Relaxed crystal structures

HgP (R-3m), relaxed in r2SCAN:
{"group": "R-3m", "cell": {"a": 3.293, "c": 30.884}, "sites": [["Hg", "6c", 0, 0, 0.1188], ["P", "6c", 0, 0, 0.3136]]}

HgP (Pa-3), relaxed in r2SCAN:
{"group": "Pa-3", "cell": {"a": 7.121}, "sites": [["Hg", "8c", 0.1272, 0.1272, 0.1272], ["P", "8c", 0.4111, 0.4111, 0.4111]]}

CdP (Pbca), no spin, relaxed in r2SCAN:
{"group": "Pbca", "cell": {"a": 5.81, "b": 7.587, "c": 7.821}, "sites": [["Cd", "8c", 0.4572, 0.1323, 0.8604], ["P", "8c", 0.1253, 0.0595, 0.089]]}
